Relaxed surfaces of Sr2HfO4 (I4/mmm)

Miller indices refer to the conventional cell with roughly a = 4.1 Å, c = 12.5 Å. A slab's termination, or an adsorbate's site, needn't be the most stable one. Unless it was free, the lattice is the bulk crystal's, which may come from another functional.

A (101) slab (8 Hf, 32 O and 16 Sr atoms), relaxed in r2SCAN+rVV10:
56
Lattice="4.0771 0 0 0 13.3491 0 0 0 30.929" pbc="T T F"
O 0 1.066 7.848
Sr 2.039 2.245 8.426
Sr 0 9.152 8.487
O 0 6.713 9.23
O 0 11.245 9.344
O 2.039 4.527 9.396
Hf 0 13.315 9.487
Hf 2.039 6.495 9.625
O 2.039 8.654 9.58
O 2.039 0.001 9.757
O 0 1.865 10.516
Sr 2.039 11.034 10.891
Sr 0 4.111 11.038
O 2.039 6.377 11.552
O 0 12.726 11.622
Sr 2.039 1.144 12.035
Sr 0 7.803 12.389
O 2.039 3.524 12.733
O 0 10.068 12.985
O 0 5.479 13.412
Hf 2.039 5.407 13.514
Hf 0 12.115 13.494
O 2.039 12.064 13.605
O 2.039 7.45 14.118
O 0 0.683 14.328
Sr 2.039 9.741 14.865
Sr 0 2.979 14.981
O 2.039 4.838 15.407
O 0 11.451 15.522
Sr 2.039 13.309 15.948
Sr 0 6.548 16.064
O 2.039 2.256 16.601
O 0 8.839 16.811
O 0 4.224 17.324
Hf 2.039 4.173 17.435
Hf 0 10.881 17.415
O 2.039 10.81 17.517
O 2.039 6.221 17.944
O 0 12.764 18.196
Sr 2.039 8.485 18.54
Sr 0 1.795 18.894
O 2.039 3.562 19.307
O 0 9.911 19.377
Sr 2.039 12.177 19.891
Sr 0 5.255 20.038
O 2.039 1.073 20.413
O 0 2.938 21.172
O 0 7.634 21.349
Hf 0 9.793 21.304
Hf 2.039 2.973 21.442
O 0 11.761 21.533
O 2.039 5.043 21.585
O 2.039 9.575 21.699
Sr 2.039 7.136 22.442
Sr 0 0.694 22.503
O 2.039 1.873 23.081

A (001) slab (2 Hf, 8 O and 4 Sr atoms), relaxed in r2SCAN+rVV10:
14
Lattice="4.0771 0 0 0 4.0771 0 0 0 25.9394" pbc="T T F"
O 0 0 7.709
Sr 2.039 2.039 7.937
Hf 0 0 9.76
O 2.039 0 9.772
O 0 2.039 9.772
Sr 2.039 2.039 11.677
O 0 0 11.879
O 2.039 2.039 14.061
Sr 0 0 14.263
O 2.039 0 16.168
O 0 2.039 16.168
Hf 2.039 2.039 16.179
Sr 0 0 18.002
O 2.039 2.039 18.23

A (110) slab (4 Hf, 16 O and 8 Sr atoms), relaxed in r2SCAN+rVV10 with the first 12 atoms held:
28
Lattice="5.7658 0 0 -2.8829 6.3556 0 0 0 26.9317" pbc="T T F"
Hf 2.883 0 12.024
Sr 0 1.872 12.024
O 2.883 2.092 12.024
O 0 4.264 12.024
Sr 2.883 4.483 12.024
O 1.441 0 13.466
O 4.324 0 13.466
Hf 0 0 14.907
Sr 2.883 1.872 14.907
O 0 2.092 14.907
O 2.883 4.264 14.907
Sr 0 4.483 14.907
O 1.916 0 8.151
Hf 0.234 0 9.129
Sr 3.019 1.924 9.235
O -0.213 2.005 9.188
Sr 0.136 4.432 9.235
O 2.67 4.35 9.188
O 4.154 0 10.428
O 1.215 0 10.804
O 4.097 0 16.128
O 1.271 0 16.503
Sr 0.136 1.924 17.697
O 2.67 2.005 17.743
O -0.213 4.35 17.743
Sr 3.019 4.432 17.697
Hf 3.117 0 17.802
O 4.799 0 18.781

A (100) slab (6 Hf, 24 O and 12 Sr atoms), relaxed in r2SCAN+rVV10:
42
Lattice="4.0771 0 0 0 12.7113 0 0 0 25.5926" pbc="T T F"
O 2.039 0 7.573
O 2.039 6.356 7.625
Hf 0 0 7.789
Sr 0 4.437 7.958
Sr 0 8.274 7.958
O 0 2.063 8.062
O 0 10.648 8.062
O 2.039 4.265 9.647
O 2.039 8.446 9.647
Sr 2.039 1.861 9.683
Hf 2.039 6.356 9.666
Sr 2.039 10.851 9.683
O 0 0 9.756
O 0 6.356 9.766
O 2.039 6.356 11.746
Hf 0 0 11.809
O 2.039 0 11.76
Sr 0 4.485 11.843
Sr 0 8.226 11.843
O 0 2.088 11.885
O 0 10.623 11.885
Sr 2.039 1.87 13.749
O 2.039 4.267 13.708
O 2.039 8.444 13.708
Sr 2.039 10.841 13.749
O 0 0 13.847
O 0 6.356 13.832
Hf 2.039 6.356 13.784
O 2.039 0 15.827
O 2.039 6.356 15.837
Hf 0 0 15.926
O 0 2.09 15.945
Sr 0 4.495 15.91
Sr 0 8.216 15.91
O 0 10.621 15.945
O 2.039 4.292 17.531
O 2.039 8.419 17.531
Sr 2.039 1.918 17.635
Sr 2.039 10.793 17.635
Hf 2.039 6.356 17.803
O 0 0 17.968
O 0 6.356 18.02

A (103) slab (8 Hf, 32 O and 16 Sr atoms), relaxed in r2SCAN+rVV10 with the first 22 atoms held:
56
Lattice="8.1541 0 0 -2.0385 8.8201 0 0 0 27.1884" pbc="T T F"
Sr 0 5.929 11.955
Sr 4.077 5.929 11.955
O 0 3.166 12.125
Hf 2.039 3.166 12.125
O 4.077 3.166 12.125
Hf 6.116 3.166 12.125
Sr 0 0.404 12.296
Sr 4.077 0.404 12.296
O 2.039 1.753 13.594
O 6.116 1.753 13.594
O 2.039 4.674 13.576
O 6.116 4.674 13.576
O 0 7.652 13.613
O 4.077 7.652 13.613
Sr 0 3.102 14.892
Sr 4.077 3.102 14.892
O 0 0.339 15.063
Hf 2.039 0.339 15.063
O 4.077 0.339 15.063
Hf 6.116 0.339 15.063
Sr 2.039 6.397 15.234
Sr 6.116 6.397 15.234
O 0.088 1.091 8.233
O 5.984 4.054 8.245
O 2.045 8.08 8.424
Sr 4.333 8.776 8.959
O -0.005 6.009 9.066
O 4.051 6.056 9.073
Sr -0.221 8.72 9.102
Sr -0.108 3.106 9.238
Hf 6.091 5.756 9.162
Hf 2.035 6.352 9.319
Sr 4.119 3.097 9.481
O 2.072 4.378 10.362
O 6.073 7.538 10.448
O 6.005 1.724 10.633
O 2.197 1.504 10.849
O 6.076 4.743 10.818
O 2.024 7.133 11.095
O 4.092 5.192 16.093
O 5.957 2.002 16.339
O 0.04 7.583 16.37
O 2.15 1.781 16.555
O 0.042 4.788 16.741
O 4.044 7.948 16.826
Sr 4.035 0.409 17.708
Hf 4.081 5.974 17.869
Sr 0.108 0.4 17.95
Hf 0.025 6.57 18.026
Sr 6.337 3.606 18.086
O 2.065 6.27 18.115
O 6.121 6.317 18.122
Sr 1.783 3.549 18.23
O 4.071 4.246 18.765
O 0.131 8.272 18.943
O -0.088 2.415 18.956

A (211) slab (12 Hf, 48 O and 24 Sr atoms), relaxed in r2SCAN+rVV10 with the first 30 atoms held:
84
Lattice="9.0526 0 0 3.8007 12.9321 0 0 0 26.2291" pbc="T T F"
O 2.295 2.86 11.31
O 8.722 9.326 11.31
Sr 6.823 4.787 11.576
Sr 4.197 11.253 11.576
O 8.502 3.118 11.915
O 5.876 9.584 11.915
Hf 0.918 1.658 12.212
O 4.131 4.891 12.212
Hf 7.345 8.124 12.212
O 10.558 11.357 12.212
O 2.387 0.198 12.509
O 8.813 6.665 12.509
Sr 10.492 4.996 12.849
Sr 7.866 11.462 12.849
O 8.594 0.456 13.115
O 5.968 6.922 13.115
Sr 4.069 2.383 13.38
Sr 10.496 8.849 13.38
O 5.748 0.714 13.72
O 3.122 7.18 13.72
O 1.377 2.487 14.017
Hf 4.59 5.72 14.017
O 7.804 8.953 14.017
Hf 11.017 12.186 14.017
O 6.059 4.261 14.314
O 3.433 10.727 14.314
Sr 7.738 2.592 14.654
Sr 5.112 9.058 14.654
O 3.213 4.518 14.919
O 9.64 10.984 14.919
O 1.348 1.249 7.897
O 5.443 8.234 8.09
O 7.576 5.089 8.209
Sr 5.894 3.155 8.298
Sr 3.37 9.617 8.363
O 3.43 3.135 8.638
Hf 9.026 0.152 8.687
O 7.682 1.707 8.731
Hf 6.315 6.564 8.661
O 9.512 9.434 8.7
Sr 9.669 3.373 8.793
O 4.97 11.347 8.977
O 11.327 11.723 9.228
Sr 6.939 9.955 9.31
O 5 5.507 9.562
Sr 3.051 0.834 9.673
Sr 9.677 7.374 9.991
Hf 9.965 10.634 10.234
O 8.407 11.941 10.249
Hf 3.574 4.119 10.332
O 2.106 5.537 10.305
O 7.112 7.266 10.277
O 0.442 0.632 10.516
O 11.619 9.097 10.648
O 5.304 2.839 10.72
Sr 6.834 1.023 11.089
Sr 4.074 7.361 11.282
Sr 1.435 0.018 14.947
Sr 7.727 6.355 15.14
O 9.257 4.539 15.509
O 6.743 11.213 15.581
O 5.067 6.747 15.713
O 3.403 1.841 15.924
Hf 1.934 3.26 15.897
O 7.449 0.113 15.952
O 9.955 8.37 15.98
Hf 8.397 9.677 15.995
Sr 4.884 0.005 16.238
Sr 2.458 6.545 16.556
O 9.562 1.872 16.667
Sr 11.423 10.356 16.919
O 7.035 8.588 17.001
O 4.34 8.964 17.252
Sr 4.892 4.006 17.436
O 6.879 5.671 17.498
Hf 5.536 7.227 17.542
O 8.85 10.877 17.529
Hf 8.247 0.814 17.568
O 2.079 4.244 17.591
Sr 8.668 4.224 17.931
Sr 5.939 10.694 17.866
O 6.985 2.29 18.02
O 3.866 12.077 18.139
O 4.161 6.129 18.332

A (112) slab (4 Hf, 16 O and 8 Sr atoms), relaxed in r2SCAN+rVV10 with the first 8 atoms held:
28
Lattice="5.7658 0 0 0 6.9789 0 0 0 25.9018" pbc="T T F"
Hf 2.883 5.788 11.638
Sr 0 0.514 12.412
O 2.883 0.714 12.502
O 1.441 5.193 12.951
O 4.324 5.193 12.951
O 0 2.692 13.399
Sr 2.883 2.892 13.49
Hf 0 4.597 14.264
O 2.016 0.512 8.118
O 5.486 5.402 8.169
Sr 3.095 5.337 8.328
Hf 0.282 0.142 8.965
O 5.503 1.913 9.842
Sr 3.032 1.658 10.017
O 4.23 6.467 10.264
O 1.265 6.422 10.507
O 2.783 3.988 10.587
Sr 0.002 4.167 10.658
Sr 2.884 6.218 15.243
O 5.666 6.398 15.314
O 4.148 3.963 15.394
O 1.347 3.918 15.638
Sr 0.149 1.748 15.885
O 2.62 1.493 16.059
Hf 3.165 3.264 16.937
Sr 0.212 5.048 17.574
O 2.603 4.984 17.733
O 4.898 2.895 17.784

A (107) slab (14 Hf, 56 O and 28 Sr atoms), relaxed in r2SCAN+rVV10 with the first 36 atoms held:
98
Lattice="8.1541 0 0 -2.0385 15.6211 0 0 0 27.1148" pbc="T T F"
O 0 8.045 11.646
O 4.077 8.045 11.646
Hf 0 12.62 11.899
O 2.039 12.62 11.899
Hf 4.077 12.62 11.899
O 6.116 12.62 11.899
O 2.039 1.575 12.151
O 6.116 1.575 12.151
Sr 2.039 6.272 12.676
Sr 6.116 6.272 12.676
O 0 10.758 12.728
O 4.077 10.758 12.728
Sr 2.039 15.244 12.78
Sr 6.116 15.244 12.78
O 0 4.321 13.305
O 4.077 4.321 13.305
Hf 0 8.896 13.557
O 2.039 8.896 13.557
Hf 4.077 8.896 13.557
O 6.116 8.896 13.557
O 0 13.472 13.81
O 4.077 13.472 13.81
Sr 2.039 2.548 14.335
Sr 6.116 2.548 14.335
O 0 7.034 14.387
O 4.077 7.034 14.387
Sr 2.039 11.52 14.438
Sr 6.116 11.52 14.438
O 0 0.596 14.964
O 4.077 0.596 14.964
Hf 0 5.172 15.216
O 2.039 5.172 15.216
Hf 4.077 5.172 15.216
O 6.116 5.172 15.216
O 0 9.747 15.468
O 4.077 9.747 15.468
Sr 0.033 1.44 7.906
Sr 3.968 1.674 7.908
O 6.089 6.158 7.987
O -0.149 15.35 8.395
O 4.02 4.129 8.522
O 2.034 6.551 8.547
O 4.335 15.183 8.475
O 0.024 4.181 8.591
Hf 6.111 4.434 8.796
O 6.093 2.302 8.861
Hf 2.025 4.63 8.918
O 2.011 2.41 9.052
Sr -0.283 7.39 9.058
Sr 4.341 7.405 9.08
O 6.114 8.864 9.104
Sr 6.086 13.524 9.318
Sr 2.044 13.494 9.41
O 0.165 11.878 9.997
O 3.961 11.937 9.975
Hf 6.123 0.643 10.206
Hf 2.022 0.679 10.24
O 4.078 0.73 10.164
O -0.007 0.822 10.319
O 6.082 4.821 10.694
O 2.054 4.702 10.837
Sr 6.119 9.987 11.007
Sr 2.014 10.07 11.093
O 0.006 14.513 11.135
Sr 0.008 3.254 11.241
O 4.045 14.532 11.186
Sr 4.065 3.242 11.256
O 0.032 3.26 15.929
Sr 0.012 14.55 15.859
Sr 4.069 14.538 15.873
O 4.072 3.279 15.979
Sr 2.063 7.722 16.022
Sr 6.112 7.805 16.108
O 2.023 13.09 16.278
O 6.149 12.971 16.421
O 6.123 1.349 16.796
Hf -0.008 1.528 16.909
Hf 4.093 1.492 16.875
O 2.038 1.441 16.951
O 0.116 5.855 17.14
O 3.912 5.914 17.118
Sr 2.033 4.298 17.705
Sr 6.146 4.269 17.797
O 6.117 8.928 18.011
Sr -0.264 10.387 18.035
Sr 4.36 10.402 18.057
O 2.066 15.382 18.063
Hf 2.052 13.163 18.197
Hf 6.12 13.358 18.319
O -2.016 15.49 18.254
O 4.053 13.611 18.524
O -0.258 2.609 18.64
O 2.043 11.241 18.568
O 0.057 13.663 18.593
O 4.226 2.442 18.72
O 6.143 11.634 19.128
Sr 2.148 0.497 19.207
Sr 6.082 0.731 19.209

A (213) slab (14 Hf, 56 O and 28 Sr atoms), relaxed in r2SCAN+rVV10 with the first 36 atoms held:
98
Lattice="9.1166 0 0 -1.8233 13.8382 0 0 0 27.1238" pbc="T T F"
Sr 7.293 6.28 11.79
Sr 6.382 13.199 11.79
Hf 1.823 1.441 11.887
O 6.382 1.441 11.887
Hf 0.912 8.361 11.887
O 5.47 8.361 11.887
Sr 4.558 3.522 11.984
Sr 3.647 10.441 11.984
O 0 1.802 12.724
O 7.293 4.084 12.735
O 0.912 6.439 12.714
O -0.912 8.721 12.724
O 6.382 11.003 12.735
O 0 13.358 12.714
Sr 4.558 0.082 13.465
Sr 3.647 7.001 13.465
O 2.735 2.162 13.562
Hf 7.293 2.162 13.562
O 1.823 9.081 13.562
Hf 6.382 9.081 13.562
Sr 0.912 4.242 13.659
Sr 0 11.162 13.659
O 7.293 0.241 14.389
O 5.47 2.523 14.399
O 3.647 4.804 14.41
O 6.382 7.16 14.389
O 4.558 9.442 14.399
O 2.735 11.724 14.41
Sr 0.912 0.803 15.139
Sr 0 7.722 15.139
Hf 3.647 2.883 15.237
O 8.205 2.883 15.237
Hf 2.735 9.802 15.237
O 7.293 9.802 15.237
Sr 6.382 4.963 15.334
Sr 5.47 11.882 15.334
O 0.175 7.691 7.341
Sr 2.94 1.425 8.013
O 0.034 13.115 8.003
O 0.56 1.851 8.056
Hf 8.154 6.888 8.618
Sr 1.887 8.727 8.623
Hf -1.667 13.819 8.617
Sr 5.305 4.911 8.724
O 3.498 6.758 8.707
O 2.757 13.623 8.663
Sr 4.504 11.95 8.815
O 7.758 4.998 9.031
O 6.467 7.729 9.207
O 7.32 0.578 9.272
O 4.97 2.731 9.4
O 4.119 9.668 9.51
O 6.793 11.977 9.477
Sr 8.46 2.793 9.989
Hf 5.474 0.856 10.1
Hf 4.564 7.773 10.092
O 0.125 7.35 10.171
Sr 1.048 12.573 10.19
O 0.878 0.493 10.362
Sr 2.051 5.615 10.399
Sr 7.27 9.928 10.47
O 0.797 10.129 10.811
O 4.764 5.749 10.976
O 3.667 1.026 11.149
O 3.729 12.662 11.077
O 1.747 3.425 11.196
O 2.771 7.919 11.154
O 2.811 7.819 15.927
O 1.787 3.324 15.97
O 0.891 10.217 15.974
O -0.994 12.42 16.046
O -0.205 5.495 16.148
O 3.761 1.114 16.313
Sr 6.405 1.316 16.654
Sr 2.508 5.628 16.725
O 3.68 10.751 16.762
Sr 1.687 12.508 16.934
Hf -0.005 3.47 17.032
O 4.433 3.893 16.953
Hf -0.916 10.388 17.024
Sr 5.215 8.45 17.134
O 0.439 1.576 17.614
O 5.058 13.104 17.647
O -0.412 8.513 17.724
O 7.208 3.515 17.916
O 6.355 10.666 17.852
O 5.917 6.245 18.093
Sr 7.348 13.131 18.308
O 1.061 4.486 18.417
Sr -0.746 6.333 18.4
Sr 2.671 2.516 18.501
Hf 5.521 4.356 18.506
Hf 4.402 11.263 18.507
O -0.022 11.458 18.461
O 3.998 9.393 19.068
Sr 1.618 9.818 19.111
O 2.701 11.967 19.121
O 4.383 3.553 19.783

A (118) slab (8 Hf, 32 O and 16 Sr atoms), relaxed in r2SCAN+rVV10 with the first 20 atoms held:
56
Lattice="5.7658 0 0 2.8829 13.1671 0 0 0 26.5324" pbc="T T F"
Sr 2.883 11.546 11.427
O 5.766 11.652 11.619
O 4.324 6.855 11.875
O 7.207 6.855 11.875
O 2.883 2.058 12.13
Sr 5.766 2.164 12.322
Hf 5.766 5.593 12.57
Sr 5.766 9.021 12.819
O 2.883 9.127 13.011
O 1.441 4.33 13.266
O 4.324 4.33 13.266
O 2.883 12.7 13.521
Sr 5.766 12.806 13.714
Hf 2.883 3.068 13.962
Sr 2.883 6.496 14.21
O 5.766 6.602 14.403
O 1.441 1.805 14.658
O 4.324 1.805 14.658
O 5.766 10.176 14.913
Sr 2.883 10.281 15.105
O 5.578 1.282 7.321
O 5.891 9.217 8.208
Sr 2.671 9.268 8.201
Hf 2.99 13.048 8.525
Sr 6.009 3.215 8.635
O 4.742 12.212 8.812
O 7.537 11.544 8.935
O 2.483 3.073 9.176
O 2.751 7.18 9.362
Sr 5.816 7.223 9.635
Hf 5.772 10.619 9.654
Sr 2.996 0.982 10.046
O 5.694 0.891 10.209
O 4.129 9.561 10.357
O 7.069 9.347 10.639
O 5.674 4.63 10.675
Sr 2.899 4.649 10.824
Hf 2.869 8.137 11.203
Hf 5.752 0.523 15.33
Sr 5.782 4.012 15.709
O 2.791 4.031 15.857
O 7.069 12.481 15.894
O 4.129 12.267 16.176
O 2.811 7.77 16.323
Sr 5.879 7.678 16.487
Sr 2.933 1.437 16.898
Hf 5.772 11.208 16.879
O 5.634 1.48 17.17
O 5.366 5.587 17.357
O 7.537 10.284 17.598
O 4.742 9.616 17.721
Sr 3.126 5.445 17.897
Hf 2.99 8.779 18.007
O 5.891 12.611 18.324
Sr 8.437 12.559 18.332
O 2.695 7.378 19.211

A (114) slab (5 Hf, 20 O and 10 Sr atoms), relaxed in r2SCAN+rVV10 with the first 13 atoms held:
35
Lattice="5.7658 0 0 2.8829 8.5813 0 0 0 26.076" pbc="T T F"
O 2.883 3.158 11.632
Sr 5.766 3.32 11.78
O 4.324 5.676 11.97
O 7.207 5.676 11.97
Sr 2.883 8.031 12.161
O 5.766 8.194 12.308
Hf 2.883 4.707 13.038
O 5.766 1.221 13.768
Sr 2.883 1.383 13.915
O 1.441 3.739 14.106
O 4.324 3.739 14.106
Sr 5.766 6.094 14.296
O 2.883 6.257 14.444
O 5.931 0.937 7.322
Sr 5.553 3.189 7.915
O 3.334 3.088 8.54
Hf 8.621 8.553 8.915
O 6.961 7.756 9.609
O 5.978 4.839 9.716
O 4.152 7.274 9.659
Sr 2.837 4.946 9.768
Sr 2.815 1.391 10.054
O 5.938 1.401 10.239
Hf 5.754 6.558 10.782
Hf 5.754 2.856 15.294
O 5.938 8.014 15.837
Sr 2.815 8.023 16.022
Sr 2.837 4.469 16.308
O 4.152 2.141 16.417
O 5.978 4.575 16.36
O 1.195 1.658 16.467
Hf 2.855 0.861 17.161
O 3.334 6.326 17.536
Sr 5.553 6.226 18.161
O 5.931 8.478 18.754
